Relaxed structures from a DFT study of these cases:
- a 2-atom Mo cluster on bare monoclinic HfO2(-111)
- a single Mo adatom on bare monoclinic HfO2(-111)
- a 3-atom Mo cluster on bare monoclinic HfO2(-111)
- a 4-atom Mo cluster on bare monoclinic HfO2(-111)
- a 5-atom Mo cluster on bare monoclinic HfO2(-111)
- a 6-atom Mo cluster on bare monoclinic HfO2(-111)

They can include metastable forms and reference structures, such as a clean host or a free molecule. Learned potentials proposed many of the starting structures, and made any amorphous part.

A slab (Hf36Mo2O72), relaxed in r2SCAN+rVV10 with the first 36 atoms held:
110
Lattice="11.8704 0 0 -4.9449 11.0328 0 0 0 27.3" pbc="T T F"
O 7.924 3.174 2
O 2.319 6.852 2
O -3.286 10.529 2
O 10.59 0.416 2.448
O 4.985 4.093 2.448
O -0.62 7.771 2.448
O 4.385 0.5 2.553
O -1.22 4.177 2.553
O 5.045 7.855 2.553
O 8.164 0.628 2.949
Hf 9.442 2.306 2.904
O 2.559 4.306 2.949
Hf 3.837 5.984 2.904
O -3.046 7.983 2.949
Hf -1.768 9.662 2.904
O 1.771 1.988 3.136
O 8.036 5.665 3.136
O 2.431 9.343 3.136
Hf 3.79 2.556 3.16
Hf -1.815 6.234 3.16
Hf 4.451 9.911 3.16
Hf 6.25 0.095 3.445
Hf 0.579 0.316 3.425
Hf 0.645 3.772 3.445
Hf 6.844 3.994 3.425
Hf 6.91 7.45 3.445
Hf 1.239 7.671 3.425
O 5.826 2.098 3.943
O 0.221 5.776 3.943
O 6.486 9.454 3.943
O -0.571 2.208 4.154
O 5.695 5.886 4.154
O 0.09 9.564 4.154
O 8.513 3.06 4.492
O 2.908 6.738 4.492
O -2.697 10.416 4.492
O 3.734 2.885 5.135
O -1.874 6.569 5.133
O 4.387 10.232 5.124
O 6.629 0.18 5.491
O 1.032 3.851 5.503
O 7.295 7.516 5.501
O 0.229 0.265 5.73
O 6.499 3.945 5.731
O 0.89 7.617 5.731
Hf 5.479 2.02 6.032
Hf -0.131 5.707 6.04
Hf 6.161 9.376 6.04
O 4.215 0.431 6.23
O -1.388 4.104 6.207
Hf -0.286 2.232 6.271
Hf 5.977 5.912 6.279
O 4.887 7.782 6.256
Hf 0.38 9.594 6.273
O 9.63 1.683 6.549
Hf 8.54 3.535 6.482
O 4.023 5.346 6.545
Hf 2.93 7.212 6.492
Hf -2.681 10.872 6.518
O -1.551 9.029 6.574
Hf 8.367 0.082 6.726
Hf 2.764 3.752 6.745
Hf -2.825 7.454 6.765
O 2.423 9.189 7.046
O 1.769 1.826 7.057
O 8.029 5.519 7.076
O 7.211 1.916 7.276
O 1.617 5.599 7.287
O -3.98 9.27 7.261
O -1.085 6.561 7.642
O 5.168 10.311 7.592
O 4.537 2.916 7.65
O -0.267 2.667 8.289
O 5.955 6.226 8.326
O 0.41 10.073 8.287
O 8.796 3.554 8.591
O 3.227 7.236 8.622
O -2.405 10.905 8.665
O 2.431 3.674 8.839
O 3.086 11.031 8.831
O -3.145 7.351 8.85
Hf 1.414 1.749 9.35
Hf 7.611 2.008 9.328
Hf 7.723 5.417 9.292
Hf 2.002 5.667 9.336
Hf 2.046 9.141 9.364
O 6.231 8.765 9.464
Hf -3.633 9.338 9.451
Hf 4.472 3.241 9.62
Hf 5.103 10.554 9.566
O 0.181 0.082 9.672
Hf -1.119 6.818 9.674
O 0.893 7.449 9.672
O 5.698 1.498 9.803
O 6.513 3.815 9.757
O 0.104 5.11 9.834
Hf 5.02 7.156 9.819
Hf -1.189 3.407 9.882
Hf -0.517 10.874 9.853
O 9.464 1.606 10.218
O 3.875 5.285 10.248
O -1.629 9.019 10.25
O 3.283 1.707 10.323
O -2.333 5.238 10.288
O 3.919 9.024 10.345
O 0.344 2.575 10.783
O 6.713 6.442 10.82
O 0.999 9.999 10.781
Mo 7.574 7.971 11.993
Mo -2.293 8.186 12.093

A slab (Hf36Mo2O72), relaxed in r2SCAN+rVV10 with the first 36 atoms held:
110
Lattice="11.8704 0 0 -4.9449 11.0328 0 0 0 27.3" pbc="T T F"
O 7.924 3.174 2
O 2.319 6.852 2
O -3.286 10.529 2
O 10.59 0.416 2.448
O 4.985 4.093 2.448
O -0.62 7.771 2.448
O 4.385 0.5 2.553
O -1.22 4.177 2.553
O 5.045 7.855 2.553
O 8.164 0.628 2.949
Hf 9.442 2.306 2.904
O 2.559 4.306 2.949
Hf 3.837 5.984 2.904
O -3.046 7.983 2.949
Hf -1.768 9.662 2.904
O 1.771 1.988 3.136
O 8.036 5.665 3.136
O 2.431 9.343 3.136
Hf 3.79 2.556 3.16
Hf -1.815 6.234 3.16
Hf 4.451 9.911 3.16
Hf 6.25 0.095 3.445
Hf 0.579 0.316 3.425
Hf 0.645 3.772 3.445
Hf 6.844 3.994 3.425
Hf 6.91 7.45 3.445
Hf 1.239 7.671 3.425
O 5.826 2.098 3.943
O 0.221 5.776 3.943
O 6.486 9.454 3.943
O -0.571 2.208 4.154
O 5.695 5.886 4.154
O 0.09 9.564 4.154
O 8.513 3.06 4.492
O 2.908 6.738 4.492
O -2.697 10.416 4.492
O 3.734 2.895 5.13
O -1.871 6.566 5.128
O 4.396 10.247 5.133
O 6.636 0.178 5.503
O 1.029 3.845 5.498
O 7.296 7.539 5.496
O 0.226 0.263 5.726
O 6.493 3.942 5.737
O 0.886 7.622 5.733
Hf 5.473 2.032 6.046
Hf -0.105 5.698 6.037
Hf 6.139 9.377 6.033
O 4.216 0.423 6.195
O -1.384 4.105 6.227
O 4.87 7.789 6.204
Hf -0.296 2.238 6.264
Hf 5.986 5.924 6.277
Hf 0.377 9.593 6.276
Hf 8.535 3.535 6.498
Hf 2.925 7.203 6.514
Hf -2.666 10.884 6.478
O 9.632 1.668 6.556
O 4.055 5.357 6.586
O -1.572 9.031 6.574
Hf 8.367 0.078 6.742
Hf -2.839 7.43 6.737
Hf 2.784 3.781 6.751
O 1.748 1.833 7.042
O 8.033 5.511 7.047
O 2.427 9.189 7.05
O 7.218 1.922 7.288
O 1.624 5.597 7.262
O -3.989 9.282 7.279
O 4.499 2.861 7.649
O -1.098 6.583 7.62
O 5.187 10.257 7.648
O -0.298 2.621 8.308
O 6.044 6.458 8.272
O 0.401 10.045 8.294
O 8.841 3.552 8.623
O -2.39 10.954 8.606
O 3.193 7.257 8.656
O 8.031 0.006 8.835
O 2.429 3.659 8.812
O -3.168 7.365 8.837
Hf 1.432 1.739 9.222
Hf 7.599 1.999 9.338
Hf 2.085 9.109 9.339
Hf -3.595 9.372 9.325
Hf 7.655 5.471 9.356
Hf 1.99 5.67 9.428
O 6.495 3.781 9.635
Hf -1.149 6.88 9.59
O 0.848 7.452 9.629
Hf 5.127 10.607 9.616
O 0.231 0.144 9.679
Hf 4.475 3.187 9.686
O 0.025 5.11 9.655
O 6.378 8.869 9.838
O 5.683 1.451 9.855
Hf -1.224 3.482 9.854
Hf 5.093 7.209 9.858
Hf -0.509 10.766 9.904
O 4.054 5.287 10.015
O 9.479 1.609 10.247
O -1.74 8.973 10.223
O -2.349 5.344 10.33
O 3.95 9.073 10.313
O 3.209 1.575 10.435
O 0.417 2.699 10.809
O 6.598 6.31 10.776
O 1.011 9.925 10.788
Mo 2.25 3.164 11.818
Mo 3.304 4.868 12.004

A slab (Hf36Mo2O72), relaxed in r2SCAN+rVV10 with the first 36 atoms held:
110
Lattice="11.8704 0 0 -4.9449 11.0328 0 0 0 27.3" pbc="T T F"
O 7.924 3.174 2
O 2.319 6.852 2
O -3.286 10.529 2
O 10.59 0.416 2.448
O 4.985 4.093 2.448
O -0.62 7.771 2.448
O 4.385 0.5 2.553
O -1.22 4.177 2.553
O 5.045 7.855 2.553
O 8.164 0.628 2.949
Hf 9.442 2.306 2.904
O 2.559 4.306 2.949
Hf 3.837 5.984 2.904
O -3.046 7.983 2.949
Hf -1.768 9.662 2.904
O 1.771 1.988 3.136
O 8.036 5.665 3.136
O 2.431 9.343 3.136
Hf 3.79 2.556 3.16
Hf -1.815 6.234 3.16
Hf 4.451 9.911 3.16
Hf 6.25 0.095 3.445
Hf 0.579 0.316 3.425
Hf 0.645 3.772 3.445
Hf 6.844 3.994 3.425
Hf 6.91 7.45 3.445
Hf 1.239 7.671 3.425
O 5.826 2.098 3.943
O 0.221 5.776 3.943
O 6.486 9.454 3.943
O -0.571 2.208 4.154
O 5.695 5.886 4.154
O 0.09 9.564 4.154
O 8.513 3.06 4.492
O 2.908 6.738 4.492
O -2.697 10.416 4.492
O 3.734 2.889 5.128
O -1.869 6.569 5.133
O 4.395 10.25 5.129
O 6.634 0.168 5.498
O 1.03 3.861 5.496
O 7.297 7.533 5.503
O 0.228 0.265 5.737
O 6.491 3.944 5.733
O 0.886 7.618 5.726
Hf 5.5 2.02 6.037
Hf -0.126 5.699 6.033
Hf 6.133 9.387 6.046
O 4.221 0.427 6.227
O -1.395 4.112 6.205
O 4.876 7.778 6.195
Hf -0.279 2.247 6.277
Hf 5.982 5.915 6.276
Hf 0.364 9.593 6.264
Hf 8.53 3.525 6.514
Hf 2.939 7.207 6.478
Hf -2.675 10.89 6.499
O 9.661 1.68 6.586
O 4.033 5.354 6.573
O -1.578 9.023 6.554
Hf 8.389 0.104 6.75
Hf 2.766 3.752 6.737
Hf -2.843 7.433 6.742
O 1.768 1.833 7.048
O 8.032 5.512 7.05
O 2.408 9.189 7.042
O 7.229 1.92 7.262
O 1.616 5.604 7.279
O -3.992 9.277 7.288
O 4.507 2.905 7.62
O -1.079 6.579 7.648
O 5.16 10.218 7.648
O -0.221 2.78 8.271
O 6.006 6.367 8.295
O 0.362 9.976 8.309
O 3.215 7.277 8.606
O -2.37 10.907 8.623
O 8.797 3.579 8.657
O 2.437 3.688 8.837
O -3.179 7.36 8.836
O 3.089 11.014 8.81
Hf 2.092 9.095 9.222
Hf 7.689 5.431 9.339
Hf 2.011 5.695 9.325
Hf -3.612 9.354 9.339
Hf 1.39 1.793 9.356
Hf 7.594 1.991 9.428
O 0.229 0.103 9.631
Hf 4.456 3.203 9.59
O 6.453 3.774 9.633
Hf -1.138 6.928 9.616
O 5.629 1.433 9.658
O 0.891 7.499 9.678
Hf 5.134 10.542 9.687
O 0.112 5.189 9.838
Hf -1.173 3.53 9.858
Hf 5.096 7.088 9.905
O 6.343 8.806 9.854
Hf -0.565 10.836 9.854
O 9.657 1.609 10.019
O 3.864 5.296 10.224
O -1.732 8.964 10.247
O 3.256 1.666 10.331
O -2.315 5.394 10.314
O 3.869 8.93 10.44
O 0.334 2.635 10.776
O 6.615 6.245 10.789
O 1.074 10.052 10.812
Mo 2.908 10.517 11.819
Mo 8.91 1.186 12.005

A slab (Hf36Mo2O72), relaxed in PBEsol with the first 36 atoms held:
110
Lattice="11.8704 0 0 -4.9449 11.0328 0 0 0 27.3" pbc="T T F"
O 7.924 3.174 2
O 2.319 6.852 2
O -3.286 10.529 2
O 10.59 0.416 2.448
O 4.985 4.093 2.448
O -0.62 7.771 2.448
O 4.385 0.5 2.553
O -1.22 4.177 2.553
O 5.045 7.855 2.553
O 8.164 0.628 2.949
Hf 9.442 2.306 2.904
O 2.559 4.306 2.949
Hf 3.837 5.984 2.904
O -3.046 7.983 2.949
Hf -1.768 9.662 2.904
O 1.771 1.988 3.136
O 8.036 5.665 3.136
O 2.431 9.343 3.136
Hf 3.79 2.556 3.16
Hf -1.815 6.234 3.16
Hf 4.451 9.911 3.16
Hf 6.25 0.095 3.445
Hf 0.579 0.316 3.425
Hf 0.645 3.772 3.445
Hf 6.844 3.994 3.425
Hf 6.91 7.45 3.445
Hf 1.239 7.671 3.425
O 5.826 2.098 3.943
O 0.221 5.776 3.943
O 6.486 9.454 3.943
O -0.571 2.208 4.154
O 5.695 5.886 4.154
O 0.09 9.564 4.154
O 8.513 3.06 4.492
O 2.908 6.738 4.492
O -2.697 10.416 4.492
O 3.732 2.885 5.129
O -1.87 6.567 5.132
O 4.393 10.241 5.127
O 6.63 0.171 5.496
O 1.027 3.863 5.495
O 7.293 7.53 5.501
O 0.23 0.263 5.731
O 6.492 3.939 5.73
O 0.888 7.618 5.724
Hf 5.494 2.014 6.03
Hf -0.129 5.696 6.026
Hf 6.128 9.382 6.041
O 4.216 0.425 6.226
O -1.398 4.109 6.207
O 4.873 7.773 6.2
Hf -0.278 2.246 6.27
Hf 5.983 5.914 6.272
Hf 0.369 9.596 6.266
Hf 8.525 3.519 6.512
Hf 2.931 7.21 6.483
Hf -2.682 10.888 6.496
O 9.657 1.681 6.576
O 4.031 5.355 6.574
O -1.576 9.025 6.56
Hf 8.393 0.101 6.747
Hf 2.765 3.756 6.741
Hf -2.842 7.434 6.744
O 1.757 1.835 7.048
O 8.029 5.506 7.047
O 2.404 9.194 7.044
O 7.221 1.913 7.269
O 1.614 5.604 7.277
O -3.99 9.271 7.28
O 4.503 2.902 7.618
O -1.081 6.58 7.642
O 5.165 10.223 7.64
O -0.24 2.763 8.273
O 6.004 6.352 8.29
O 0.364 9.995 8.31
O 3.2 7.281 8.614
O -2.393 10.912 8.621
O 8.793 3.564 8.653
O 2.427 3.687 8.834
O -3.186 7.35 8.829
O 3.108 11.016 8.798
Hf 2.074 9.11 9.245
Hf 1.377 1.784 9.348
Hf 7.687 5.417 9.329
Hf 2.006 5.701 9.321
Hf -3.618 9.349 9.328
Hf 7.581 1.977 9.415
O 0.217 0.094 9.646
Hf 4.446 3.199 9.585
O 6.452 3.761 9.642
Hf -1.145 6.923 9.608
O 5.623 1.432 9.684
O 0.881 7.497 9.697
Hf 5.134 10.514 9.697
O 0.105 5.188 9.836
O 6.342 8.789 9.838
Hf -1.174 3.528 9.854
Hf 5.097 7.065 9.902
Hf -0.591 10.839 9.851
O 9.602 1.632 10.104
O 3.861 5.285 10.216
O -1.748 8.958 10.228
O 3.244 1.669 10.319
O -2.32 5.385 10.306
O 3.901 8.885 10.456
O 0.324 2.629 10.771
O 6.616 6.227 10.784
O 0.992 10.049 10.845
Mo 2.88 10.368 11.724
Mo 8.926 1.011 11.999

A slab (Hf36Mo2O72), relaxed in rev-vdW-DF2 with the first 36 atoms held:
110
Lattice="11.8704 0 0 -4.9449 11.0328 0 0 0 27.3" pbc="T T F"
O 7.924 3.174 2
O 2.319 6.852 2
O -3.286 10.529 2
O 10.59 0.416 2.448
O 4.985 4.093 2.448
O -0.62 7.771 2.448
O 4.385 0.5 2.553
O -1.22 4.177 2.553
O 5.045 7.855 2.553
O 8.164 0.628 2.949
Hf 9.442 2.306 2.904
O 2.559 4.306 2.949
Hf 3.837 5.984 2.904
O -3.046 7.983 2.949
Hf -1.768 9.662 2.904
O 1.771 1.988 3.136
O 8.036 5.665 3.136
O 2.431 9.343 3.136
Hf 3.79 2.556 3.16
Hf -1.815 6.234 3.16
Hf 4.451 9.911 3.16
Hf 6.25 0.095 3.445
Hf 0.579 0.316 3.425
Hf 0.645 3.772 3.445
Hf 6.844 3.994 3.425
Hf 6.91 7.45 3.445
Hf 1.239 7.671 3.425
O 5.826 2.098 3.943
O 0.221 5.776 3.943
O 6.486 9.454 3.943
O -0.571 2.208 4.154
O 5.695 5.886 4.154
O 0.09 9.564 4.154
O 8.513 3.06 4.492
O 2.908 6.738 4.492
O -2.697 10.416 4.492
O 3.729 2.886 5.143
O -1.874 6.568 5.147
O 4.389 10.246 5.144
O 6.636 0.17 5.511
O 1.032 3.864 5.509
O 7.298 7.534 5.516
O 0.885 7.616 5.744
O 0.225 0.261 5.754
O 6.489 3.939 5.751
Hf -0.129 5.698 6.048
Hf 5.497 2.017 6.052
Hf 6.128 9.386 6.064
O 4.215 0.424 6.249
O -1.4 4.108 6.227
O 4.87 7.774 6.217
Hf -0.278 2.248 6.298
Hf 5.983 5.916 6.297
Hf 0.367 9.596 6.288
Hf 8.522 3.516 6.535
Hf 2.929 7.2 6.501
Hf -2.685 10.882 6.519
O 9.657 1.674 6.603
O 4.031 5.349 6.592
O -1.58 9.02 6.575
Hf 8.39 0.092 6.781
Hf 2.764 3.746 6.768
Hf -2.845 7.426 6.773
O 1.761 1.831 7.075
O 8.029 5.506 7.077
O 2.403 9.188 7.077
O 7.219 1.908 7.306
O 1.607 5.595 7.315
O -4 9.267 7.324
O 4.51 2.896 7.659
O -1.076 6.574 7.687
O 5.161 10.207 7.688
O -0.24 2.76 8.316
O 5.997 6.351 8.335
O 0.35 9.969 8.351
O 3.208 7.269 8.64
O 8.797 3.569 8.69
O -2.383 10.907 8.659
O 2.431 3.678 8.879
O -3.184 7.349 8.877
O 3.096 11.006 8.858
Hf 2.082 9.096 9.283
Hf 1.38 1.783 9.405
Hf 7.685 5.421 9.388
Hf 2.006 5.691 9.373
Hf -3.623 9.347 9.387
Hf 7.588 1.979 9.473
Hf 4.447 3.19 9.642
O 0.212 0.096 9.697
O 5.625 1.419 9.719
O 6.45 3.762 9.7
Hf -1.147 6.92 9.668
O 0.886 7.494 9.754
Hf 5.119 10.521 9.756
Hf -1.179 3.521 9.916
O 0.105 5.18 9.889
O 6.338 8.79 9.912
Hf -0.585 10.826 9.914
Hf 5.088 7.066 9.965
O 9.62 1.616 10.134
O 3.853 5.282 10.292
O -1.751 8.957 10.312
O 3.246 1.656 10.399
O -2.324 5.383 10.383
O 3.877 8.877 10.511
O 0.334 2.628 10.839
O 6.618 6.23 10.854
O 1.037 10.042 10.886
Mo 2.888 10.418 11.859
Mo 8.894 1.093 12.099

A slab (Hf36Mo3O72, net moment 2 μB), relaxed in r2SCAN+rVV10 with the first 36 atoms held:
111
Lattice="11.8704 0 0 -4.9449 11.0328 0 0 0 27.3" pbc="T T F"
O 7.924 3.174 2
O 2.319 6.852 2
O -3.286 10.529 2
O 10.59 0.416 2.448
O 4.985 4.093 2.448
O -0.62 7.771 2.448
O 4.385 0.5 2.553
O -1.22 4.177 2.553
O 5.045 7.855 2.553
O 8.164 0.628 2.949
Hf 9.442 2.306 2.904
O 2.559 4.306 2.949
Hf 3.837 5.984 2.904
O -3.046 7.983 2.949
Hf -1.768 9.662 2.904
O 1.771 1.988 3.136
O 8.036 5.665 3.136
O 2.431 9.343 3.136
Hf 3.79 2.556 3.16
Hf -1.815 6.234 3.16
Hf 4.451 9.911 3.16
Hf 6.25 0.095 3.445
Hf 0.579 0.316 3.425
Hf 0.645 3.772 3.445
Hf 6.844 3.994 3.425
Hf 6.91 7.45 3.445
Hf 1.239 7.671 3.425
O 5.826 2.098 3.943
O 0.221 5.776 3.943
O 6.486 9.454 3.943
O -0.571 2.208 4.154
O 5.695 5.886 4.154
O 0.09 9.564 4.154
O 8.513 3.06 4.492
O 2.908 6.738 4.492
O -2.697 10.416 4.492
O 3.729 2.903 5.127
O -1.88 6.56 5.13
O 4.4 10.245 5.133
O 6.638 0.182 5.5
O 1.03 3.836 5.499
O 7.298 7.534 5.495
O 0.23 0.261 5.73
O 6.498 3.947 5.735
O 0.879 7.625 5.727
Hf 5.476 2.033 6.026
Hf -0.099 5.696 6.04
Hf 6.142 9.37 6.035
O 4.215 0.421 6.19
O -1.374 4.096 6.239
O 4.867 7.791 6.214
Hf -0.289 2.235 6.272
Hf 5.985 5.931 6.288
Hf 0.371 9.593 6.274
Hf 8.542 3.532 6.496
Hf 2.91 7.197 6.508
Hf -2.666 10.88 6.478
O 9.637 1.666 6.559
O 4.062 5.364 6.585
O -1.578 9.025 6.574
Hf 8.37 0.076 6.735
Hf -2.845 7.42 6.745
Hf 2.774 3.796 6.768
O 2.417 9.196 7.04
O 1.75 1.831 7.054
O 8.041 5.494 7.072
O 1.634 5.604 7.236
O 7.226 1.934 7.281
O -3.991 9.273 7.287
O 4.49 2.857 7.607
O -1.114 6.575 7.613
O 5.197 10.25 7.655
O -0.305 2.589 8.335
O 6.138 6.537 8.262
O 0.39 10.044 8.296
O 8.859 3.565 8.638
O -2.391 10.936 8.605
O 3.184 7.306 8.66
O 8.044 0.013 8.821
O 2.394 3.639 8.851
O -3.17 7.353 8.866
Hf 1.456 1.724 9.237
Hf 7.632 1.99 9.331
Hf 2.066 9.12 9.328
Hf -3.594 9.363 9.332
Hf 7.637 5.453 9.363
Hf 2.035 5.681 9.512
Hf 4.488 3.103 9.612
O 0.017 5.112 9.624
O 4.218 5.227 9.584
Hf -1.147 6.875 9.579
O 0.826 7.467 9.565
Hf 5.143 10.629 9.617
O 0.244 0.139 9.717
O 6.531 3.741 9.671
O 5.71 1.407 9.799
Hf 5.019 7.293 9.782
Hf -1.191 3.49 9.866
O 6.39 8.856 9.889
Hf -0.522 10.76 9.905
O -1.746 8.972 10.235
O 9.504 1.606 10.263
O 3.944 9.126 10.3
O 3.215 1.601 10.39
O -2.374 5.346 10.354
O 0.522 2.743 10.84
O 0.993 9.911 10.799
O 6.392 6.162 10.853
Mo 4.487 5.162 11.604
Mo 2.224 3.577 11.834
Mo 2.525 5.832 12.338

A slab (Hf36Mo3O72), relaxed in r2SCAN+rVV10 with the first 36 atoms held:
111
Lattice="11.8704 0 0 -4.9449 11.0328 0 0 0 27.3" pbc="T T F"
O 7.924 3.174 2
O 2.319 6.852 2
O -3.286 10.529 2
O 10.59 0.416 2.448
O 4.985 4.093 2.448
O -0.62 7.771 2.448
O 4.385 0.5 2.553
O -1.22 4.177 2.553
O 5.045 7.855 2.553
O 8.164 0.628 2.949
Hf 9.442 2.306 2.904
O 2.559 4.306 2.949
Hf 3.837 5.984 2.904
O -3.046 7.983 2.949
Hf -1.768 9.662 2.904
O 1.771 1.988 3.136
O 8.036 5.665 3.136
O 2.431 9.343 3.136
Hf 3.79 2.556 3.16
Hf -1.815 6.234 3.16
Hf 4.451 9.911 3.16
Hf 6.25 0.095 3.445
Hf 0.579 0.316 3.425
Hf 0.645 3.772 3.445
Hf 6.844 3.994 3.425
Hf 6.91 7.45 3.445
Hf 1.239 7.671 3.425
O 5.826 2.098 3.943
O 0.221 5.776 3.943
O 6.486 9.454 3.943
O -0.571 2.208 4.154
O 5.695 5.886 4.154
O 0.09 9.564 4.154
O 8.513 3.06 4.492
O 2.908 6.738 4.492
O -2.697 10.416 4.492
O 3.733 2.902 5.137
O -1.869 6.587 5.119
O 4.402 10.246 5.129
O 6.637 0.183 5.495
O 1.035 3.839 5.497
O 7.293 7.542 5.499
O 0.238 0.272 5.735
O 6.494 3.946 5.735
O 0.877 7.621 5.729
Hf 5.478 2.034 6.027
Hf -0.105 5.696 6.036
Hf 6.146 9.376 6.031
O 4.211 0.43 6.175
O -1.391 4.104 6.17
O 4.882 7.783 6.227
Hf -0.279 2.246 6.271
Hf 5.978 5.924 6.303
Hf 0.365 9.593 6.255
Hf 8.543 3.552 6.491
Hf 2.928 7.173 6.504
Hf -2.666 10.905 6.503
O 9.647 1.677 6.575
O 4.047 5.338 6.563
O -1.561 9.029 6.599
Hf 8.379 0.1 6.718
Hf -2.84 7.432 6.723
Hf 2.757 3.78 6.775
O 8.022 5.524 7.043
O 2.423 9.181 7.017
O 1.771 1.843 7.077
O 1.625 5.599 7.24
O 7.221 1.93 7.272
O -3.99 9.288 7.283
O -1.157 6.504 7.614
O 5.185 10.259 7.637
O 4.52 2.869 7.653
O -0.245 2.755 8.276
O 5.975 6.329 8.336
O 0.425 10.143 8.269
O 8.841 3.564 8.607
O 3.28 7.233 8.647
O -2.351 10.911 8.63
O 8.045 0.008 8.797
O -3.185 7.377 8.828
O 2.462 3.735 8.879
Hf 2.077 9.104 9.182
Hf 1.434 1.821 9.348
Hf 7.631 1.997 9.32
Hf 7.674 5.446 9.336
O 0.794 7.515 9.284
Hf -3.592 9.375 9.325
Hf 1.99 5.759 9.478
O 0.233 0.144 9.603
Hf 4.509 3.157 9.625
Hf -1.167 6.909 9.569
Hf 5.146 10.643 9.594
O 6.515 3.757 9.67
O 0.075 5.194 9.813
O 5.739 1.42 9.89
Hf -1.177 3.509 9.858
O 6.333 8.87 9.853
Hf -0.499 10.782 9.89
Hf 5.126 7.195 9.988
O 9.497 1.605 10.208
O -1.725 8.961 10.23
O 3.293 1.641 10.334
O -2.337 5.355 10.309
O 3.878 9.145 10.337
O 3.995 5.093 10.401
O 0.35 2.642 10.769
O 6.692 6.312 10.793
O 1.056 9.821 10.781
Mo 2.864 8.273 12.011
Mo 3.235 6.008 12.108
Mo 4.319 7.666 13.448

A slab (Hf36Mo3O72), relaxed in r2SCAN+rVV10 with the first 36 atoms held:
111
Lattice="11.8704 0 0 -4.9449 11.0328 0 0 0 27.3" pbc="T T F"
O 7.924 3.174 2
O 2.319 6.852 2
O -3.286 10.529 2
O 10.59 0.416 2.448
O 4.985 4.093 2.448
O -0.62 7.771 2.448
O 4.385 0.5 2.553
O -1.22 4.177 2.553
O 5.045 7.855 2.553
O 8.164 0.628 2.949
Hf 9.442 2.306 2.904
O 2.559 4.306 2.949
Hf 3.837 5.984 2.904
O -3.046 7.983 2.949
Hf -1.768 9.662 2.904
O 1.771 1.988 3.136
O 8.036 5.665 3.136
O 2.431 9.343 3.136
Hf 3.79 2.556 3.16
Hf -1.815 6.234 3.16
Hf 4.451 9.911 3.16
Hf 6.25 0.095 3.445
Hf 0.579 0.316 3.425
Hf 0.645 3.772 3.445
Hf 6.844 3.994 3.425
Hf 6.91 7.45 3.445
Hf 1.239 7.671 3.425
O 5.826 2.098 3.943
O 0.221 5.776 3.943
O 6.486 9.454 3.943
O -0.571 2.208 4.154
O 5.695 5.886 4.154
O 0.09 9.564 4.154
O 8.513 3.06 4.492
O 2.908 6.738 4.492
O -2.697 10.416 4.492
O 3.73 2.898 5.128
O -1.86 6.569 5.129
O 4.392 10.261 5.135
O 6.635 0.159 5.506
O 1.04 3.863 5.501
O 7.297 7.534 5.49
O 0.226 0.266 5.734
O 6.488 3.953 5.728
O 0.897 7.624 5.733
Hf -0.109 5.691 6.033
Hf 6.135 9.385 6.027
Hf 5.49 2.032 6.065
O 4.221 0.417 6.227
O -1.391 4.113 6.186
O 4.87 7.787 6.177
Hf -0.28 2.254 6.274
Hf 5.971 5.923 6.269
Hf 0.376 9.595 6.28
Hf 8.529 3.513 6.488
Hf 2.935 7.223 6.494
O -1.579 9.023 6.539
Hf -2.676 10.892 6.486
O 9.661 1.674 6.587
O 4.042 5.366 6.602
Hf -2.828 7.446 6.712
Hf 8.364 0.107 6.763
Hf 2.795 3.742 6.765
O 8.03 5.516 7.024
O 1.755 1.835 7.056
O 2.421 9.2 7.083
O 7.241 1.935 7.248
O 1.625 5.612 7.291
O -4.007 9.256 7.273
O 4.478 2.861 7.631
O -1.068 6.58 7.646
O 5.175 10.22 7.651
O -0.245 2.78 8.275
O 6.048 6.465 8.286
O 0.347 9.928 8.325
O 8.864 3.644 8.62
O 3.236 7.282 8.627
O -2.403 10.861 8.579
O -3.16 7.349 8.815
O 8.039 0.001 8.853
O 2.43 3.691 8.879
Hf 7.779 5.453 9.215
Hf 1.369 1.779 9.325
Hf 2.009 5.708 9.337
Hf 2.105 9.153 9.337
Hf -3.631 9.328 9.323
Hf 7.702 2.051 9.448
O 6.386 3.842 9.432
O 0.224 0.081 9.606
O 5.647 1.38 9.606
Hf -1.104 6.918 9.614
Hf 5.133 10.567 9.613
Hf 4.401 3.196 9.71
O 0.914 7.51 9.747
O 0.103 5.18 9.834
Hf -0.662 10.778 9.828
Hf -1.179 3.488 9.889
Hf 5.075 7.106 9.877
O 6.383 8.768 9.932
O 9.666 1.554 10.084
O 3.849 5.346 10.232
O 3.204 1.577 10.258
O -2.311 5.425 10.338
O -1.758 8.956 10.252
O 3.932 9.021 10.35
O 0.35 2.617 10.774
O 6.59 6.051 10.813
O 1.036 10.13 10.853
Mo 6.318 1.112 11.565
Mo 6.772 3.95 11.55
Mo 5.266 2.803 12.592
